Relaxed structures: GaAs0.6875P0.3125/Al0.0625Ga0.9375As0.5625P0.4375 on AlAs0.625P0.375(110)

Each layer is strained to the substrate's lattice, and an alloy is one quasirandom cell.

Bulk GaAs0.6875P0.3125, strained in its (110) plane (11 As, 16 Ga and 5 P atoms), relaxed in r2SCAN+rVV10:
32
Lattice="7.9055 0 0 0 11.18 0 0 0 7.8877" pbc="T T T"
Ga 3.952 5.641 0.932
Ga 7.861 11.166 0.937
As 1.978 4.193 0.969
As 5.928 4.195 0.969
Ga 0.001 5.612 0.983
As 1.977 9.784 0.972
P 5.929 9.781 0.971
Ga 3.999 11.143 0.984
As 3.96 1.362 2.967
As 7.898 1.36 2.966
Ga 1.981 2.78 2.957
Ga 5.925 2.793 2.964
As 3.96 7.022 2.964
As 7.898 7.025 2.965
Ga 1.972 8.433 3.004
Ga 5.933 8.469 2.96
As 1.977 4.192 4.945
As 5.929 4.194 4.945
Ga 7.9 5.603 4.932
P 1.976 9.785 4.947
P 5.929 9.783 4.945
Ga 3.955 11.103 4.933
Ga 3.96 5.629 4.981
Ga 7.902 11.132 4.981
As 3.96 1.365 6.893
P 7.897 1.359 6.896
Ga 1.93 2.731 6.902
Ga 5.975 2.744 6.894
P 3.96 7.026 6.892
As 7.899 7.027 6.895
Ga 2.021 8.387 6.859
Ga 5.886 8.421 6.899

Bulk Al0.0625Ga0.9375As0.5625P0.4375, strained in its (110) plane (1 Al, 9 As, 15 Ga and 7 P atoms), relaxed in r2SCAN+rVV10:
32
Lattice="7.9055 0 0 0 11.18 0 0 0 7.8297" pbc="T T T"
As 1.998 4.209 0.986
P 5.905 4.208 0.986
Ga 4.003 5.636 0.978
Ga 7.853 5.551 0.985
P 2.002 9.774 0.988
P 5.905 9.773 0.987
Ga 3.955 11.141 1.023
Al 7.904 11.076 0.982
P 3.969 1.378 2.921
As 7.891 1.379 2.917
Ga 2.028 2.744 2.935
Ga 5.88 2.792 2.886
P 3.969 7.011 2.923
As 7.891 7.016 2.921
Ga 2.025 8.368 2.888
Ga 5.881 8.415 2.935
Ga 4.002 0.007 4.848
As 2.002 4.21 4.885
As 5.906 4.208 4.886
Ga -0.001 5.599 4.888
Ga 3.957 5.682 4.894
As 1.996 9.775 4.887
P 5.904 9.774 4.886
Ga 7.852 11.134 4.891
As 3.968 1.376 6.864
As 7.888 1.376 6.871
Ga 1.983 2.78 6.851
Ga 5.919 2.829 6.9
P 3.968 7.013 6.865
As 7.891 7.017 6.867
Ga 2.032 8.381 6.902
Ga 5.874 8.427 6.852

A superlattice of the two layers (2 Al, 40 As, 62 Ga and 24 P atoms), relaxed in r2SCAN:
128
Lattice="7.9055 0 0 0 11.18 0 0 0 31.4349" pbc="T T T"
As 1.985 4.212 0.995
As 5.921 4.215 1.002
Ga 7.905 5.622 0.996
Ga 3.955 5.658 0.952
As 1.982 9.773 1.005
P 5.922 9.77 0.994
Ga 4 11.143 0.984
Ga 7.857 11.14 0.995
As 3.959 1.359 2.974
As 7.899 1.361 2.999
Ga 1.983 2.782 2.972
Ga 5.923 2.788 2.984
As 3.959 7.026 2.992
As 7.899 7.03 2.983
Ga 1.975 8.434 3.04
Ga 5.929 8.467 2.986
Ga 7.9 5.604 4.95
As 1.977 4.191 4.963
As 5.93 4.192 4.967
Ga 3.96 5.626 5.003
P 1.976 9.789 4.977
P 5.93 9.787 4.965
Ga 3.955 11.106 4.951
Ga 7.903 11.137 5.012
As 3.961 1.367 6.913
P 7.897 1.362 6.923
Ga 1.93 2.733 6.921
Ga 5.975 2.747 6.921
P 3.962 7.026 6.914
As 7.901 7.028 6.914
Ga 2.023 8.389 6.887
Ga 5.888 8.422 6.917
Ga 3.953 5.642 8.843
Ga 7.861 11.164 8.846
As 1.979 4.195 8.873
As 5.928 4.197 8.886
Ga 0.002 5.613 8.891
As 1.978 9.785 8.89
P 5.929 9.782 8.875
Ga 4 11.145 8.893
As 3.961 1.364 10.88
As 7.898 1.365 10.868
Ga 1.982 2.783 10.859
Ga 5.924 2.797 10.885
As 3.961 7.022 10.877
As 7.898 7.028 10.87
Ga 1.973 8.434 10.922
Ga 5.933 8.468 10.862
As 1.976 4.195 12.842
Ga 7.902 5.613 12.84
P 5.932 9.784 12.842
Ga 3.958 11.104 12.847
As 5.931 4.196 12.875
Ga 3.957 5.63 12.896
P 1.975 9.785 12.868
Ga 7.9 11.142 12.881
As 3.957 1.362 14.813
P 7.897 1.356 14.803
Ga 1.932 2.729 14.789
Ga 5.969 2.757 14.84
P 3.96 7.023 14.812
As 7.901 7.025 14.814
Ga 2.028 8.408 14.802
Ga 5.881 8.417 14.789
As 1.991 4.189 16.738
P 5.91 4.186 16.734
Ga 4.001 5.618 16.735
P 1.994 9.786 16.731
P 5.913 9.786 16.738
Al 0 11.107 16.698
Ga 7.853 5.539 16.75
Ga 3.953 11.137 16.796
Ga 5.879 2.794 18.647
Ga 2.022 8.369 18.626
P 3.97 1.379 18.689
As 7.89 1.381 18.657
Ga 2.028 2.742 18.697
P 3.969 7.009 18.672
As 7.891 7.014 18.676
Ga 5.885 8.418 18.684
Ga 4.003 0.002 20.61
As 2.001 4.211 20.643
As 5.906 4.212 20.642
Ga 7.905 5.601 20.643
Ga 3.956 5.684 20.648
As 1.996 9.772 20.631
P 5.904 9.77 20.64
Ga 7.851 11.131 20.631
As 3.967 1.375 22.621
As 7.888 1.371 22.617
Ga 1.982 2.777 22.607
P 3.968 7.014 22.619
As 7.893 7.017 22.623
Ga 2.032 8.382 22.648
Ga 5.876 8.425 22.609
Ga 5.92 2.826 22.65
As 1.994 4.206 24.574
P 5.905 4.206 24.564
Ga 4.001 5.632 24.56
Ga 7.851 5.552 24.571
P 1.999 9.773 24.564
P 5.906 9.773 24.574
Ga 3.954 11.137 24.604
Al 7.904 11.078 24.565
P 3.968 1.376 26.501
As 7.891 1.374 26.506
Ga 2.028 2.742 26.525
Ga 5.878 2.786 26.459
P 3.968 7.011 26.502
As 7.892 7.015 26.509
Ga 2.026 8.368 26.463
Ga 5.881 8.414 26.524
Ga 4.001 0.006 28.428
As 5.904 4.207 28.448
As 2.003 4.206 28.481
Ga 7.902 5.589 28.471
Ga 3.958 5.679 28.472
As 1.999 9.775 28.458
P 5.902 9.772 28.48
Ga 7.854 11.122 28.481
As 3.969 1.379 30.439
Ga 5.922 2.816 30.446
P 3.97 7.016 30.438
As 7.89 7.017 30.441
As 7.888 1.38 30.451
Ga 1.982 2.784 30.457
Ga 2.026 8.359 30.451
Ga 5.881 8.431 30.454
